Relaxed structures: Cmcm Nb2B3(010) on Pm-3m MgAg(110)

3 cells of Nb2B3(010) on 2 of MgAg(110), with [100] along [001]; the film is strained by −0.5% and −0.8% in the plane and +0.4% along its normal. The learned potential PET-MAD placed the film on the substrate, for up to three pairs of terminations. DFT then relaxed up to 6 Å on each side of the interface, with the rest of the substrate held and the rest of the film rigid, and the same atoms of each slab alone.

The interface (10 Ag, 36 B, 10 Mg and 24 Nb atoms), relaxed in r2SCAN+rVV10:
80
Lattice="3.2858 0 0 0 9.2937 0 0 0 43.2" pbc="T T F"
Mg 0.001 0.001 6.901
Mg 0.001 4.648 6.901
Ag 1.644 2.325 7.118
Ag 1.644 6.972 7.118
Mg 0.001 2.321 9.333
Ag 1.643 4.645 9.258
Mg 0.001 6.968 9.333
Ag 1.643 9.292 9.258
Mg 0 0 11.597
Ag 1.643 2.323 11.597
Mg 0 4.647 11.597
Ag 1.643 6.97 11.597
Mg 0 2.332 13.865
Mg 0 6.937 13.869
Ag 1.643 9.279 13.929
Ag 1.643 4.635 14.047
Ag 1.643 2.219 16.114
Ag 1.643 7.032 16.127
Mg 0.001 9.276 16.246
Mg 0.001 4.619 16.553
Nb 1.644 3.044 18.781
Nb 1.644 6.163 18.784
Nb 1.644 9.249 18.768
B 0.001 4.603 19.533
B 0.001 1.502 19.557
B 0.001 7.703 19.558
B 0.001 3.055 20.436
B 0.001 6.151 20.437
B 0.001 9.25 20.428
Nb 1.644 1.508 21.395
Nb 1.644 4.603 21.387
Nb 1.644 7.698 21.396
B 0.001 3.055 22.288
B 0.001 6.151 22.288
B 0.001 9.25 22.288
B 0.001 1.505 23.175
B 0.001 4.603 23.173
B 0.001 7.701 23.176
Nb 1.644 3.054 24.075
Nb 1.644 6.152 24.075
Nb 1.644 9.25 24.075
B 0 1.505 24.99
B 0 4.603 24.99
B 0 7.7 24.99
B 3.285 3.054 25.954
B 3.285 6.152 25.954
B 3.285 9.249 25.954
Nb 1.642 1.505 26.687
Nb 1.642 4.603 26.687
Nb 1.642 7.7 26.687
Nb 3.284 3.054 28.545
Nb 3.284 6.151 28.545
Nb 3.284 9.249 28.545
B 1.641 1.504 29.278
B 1.641 4.602 29.278
B 1.641 7.7 29.278
B 1.643 3.054 30.242
B 1.643 6.152 30.242
B 1.643 9.249 30.242
Nb 0.001 1.505 31.157
Nb 0.001 4.603 31.157
Nb 0.001 7.701 31.157
B 1.643 3.052 32.034
B 1.643 6.15 32.034
B 1.643 9.248 32.034
B 1.643 1.504 32.933
B 1.643 4.601 32.933
B 1.643 7.699 32.933
Nb 0.001 3.053 33.817
Nb 0.001 6.15 33.817
Nb 0.001 9.248 33.817
B 1.644 1.504 34.737
B 1.644 4.601 34.737
B 1.644 7.699 34.737
B 1.642 3.05 35.678
B 1.642 6.148 35.678
B 1.642 9.246 35.678
Nb 0 1.502 36.385
Nb 0 4.6 36.385
Nb 0 7.698 36.385

The strained slab of Cmcm Nb2B3(010) alone (36 B and 24 Nb atoms), relaxed in r2SCAN+rVV10:
60
Lattice="3.2858 0 0 0 9.2937 0 0 0 30.72" pbc="T T F"
Nb 1.645 3.054 6.553
Nb 1.645 6.152 6.553
Nb 1.645 9.25 6.553
B 0.001 1.505 7.265
B 0.001 4.603 7.265
B 0.001 7.701 7.265
B 0.002 3.054 8.166
B 0.002 6.152 8.166
B 0.002 9.25 8.166
Nb 1.645 1.505 9.127
Nb 1.645 4.603 9.127
Nb 1.644 7.701 9.127
B 0.002 3.054 10.027
B 0.002 6.152 10.027
B 0.002 9.25 10.027
B 0.002 1.505 10.915
B 0.002 4.603 10.915
B 0.002 7.701 10.915
Nb 1.645 3.054 11.819
Nb 1.645 6.152 11.819
Nb 1.645 9.25 11.819
B 0.001 1.505 12.734
B 0.001 4.603 12.734
B 0.001 7.701 12.734
B 3.285 3.054 13.699
B 3.285 6.152 13.699
B 3.285 9.249 13.699
Nb 1.642 1.505 14.431
Nb 1.642 4.603 14.431
Nb 1.642 7.701 14.431
Nb 3.285 3.054 16.29
Nb 3.285 6.152 16.29
Nb 3.285 9.249 16.29
B 1.642 1.504 17.022
B 1.642 4.602 17.022
B 1.642 7.7 17.022
B 1.643 3.054 17.986
B 1.643 6.152 17.986
B 1.643 9.249 17.986
Nb 0.002 1.505 18.901
Nb 0.002 4.603 18.901
Nb 0.002 7.701 18.901
B 1.644 3.052 19.778
B 1.644 6.15 19.778
B 1.644 9.248 19.778
B 1.644 1.504 20.678
B 1.644 4.602 20.678
B 1.644 7.7 20.678
Nb 0.002 3.053 21.562
Nb 0.002 6.151 21.562
Nb 0.002 9.248 21.562
B 1.645 1.504 22.481
B 1.645 4.601 22.481
B 1.645 7.699 22.481
B 1.643 3.051 23.423
B 1.643 6.149 23.423
B 1.643 9.246 23.423
Nb 0.001 1.503 24.129
Nb 0.001 4.6 24.129
Nb 0.001 7.698 24.129
